Relaxed structures from a DFT study of these cases:
- bulk tetragonal (P4mm) PbTiO3; stress-free
- bulk bcc V; stress-free
- a shorted capacitor of tetragonal (P4mm) PbTiO3 (001) between V(001) electrodes; 17 cation planes thick, ending in PbO, bcc V strained to fit the film, abrupt single-domain model

They can include metastable forms, forms that only their symmetry keeps from distorting, and reference structures, such as a clean host or a free molecule. Many lattices were held, and may come from another functional. Learned potentials proposed many of the starting structures, and made any amorphous part.

A periodic stack of film and electrode (25 O, 9 Pb, 8 Ti and 12 V atoms), relaxed in r2SCAN+rVV10 with its third lattice vector free:
54
Lattice="3.8785 0 0 0 3.8785 0 1.9393 0 46.9336" pbc="T T T"
O 1.939 0 1.494
O 3.879 1.939 1.494
Ti 1.939 1.939 1.851
O 1.939 1.939 3.615
Pb 3.879 0 4.136
O 1.939 0 5.715
O 3.879 1.939 5.715
Ti 1.939 1.939 6.077
O 1.939 1.939 7.837
Pb 3.879 0 8.35
O 1.939 0 9.933
O 3.879 1.939 9.934
Ti 1.939 1.939 10.295
O 1.939 1.939 12.056
Pb 3.879 0 12.566
O 1.939 0 14.152
O 3.879 1.939 14.152
Ti 1.939 1.939 14.512
O 1.939 1.939 16.273
Pb 3.879 0 16.781
O 1.939 0 18.367
O 3.879 1.939 18.367
Ti 1.939 1.939 18.726
O 1.939 1.939 20.488
Pb 3.879 0 20.992
O 1.939 0 22.579
O 3.879 1.939 22.579
Ti 1.939 1.939 22.937
O 1.939 1.939 24.699
Pb 3.879 0 25.201
O 1.939 0 26.788
O 3.879 1.939 26.788
Ti 1.939 1.939 27.147
O 1.939 1.939 28.91
Pb 3.879 0 29.381
O 1.939 0 30.953
O 3.879 1.939 30.951
Ti 1.939 1.939 31.366
O 1.939 1.939 33.252
Pb 3.879 0 33.351
V 1.939 1.939 35.234
V 3.879 0 36.009
V 1.939 0 37.515
V 3.879 1.939 37.541
V 3.879 0 39.118
V 1.939 1.939 39.315
V 3.879 1.939 40.842
V 1.939 0 40.967
V 3.879 0 42.606
V 1.939 1.939 42.559
V 1.939 0 44.077
V 3.879 1.939 44.635
O 3.879 1.939 46.385
Pb 1.939 0 46.876
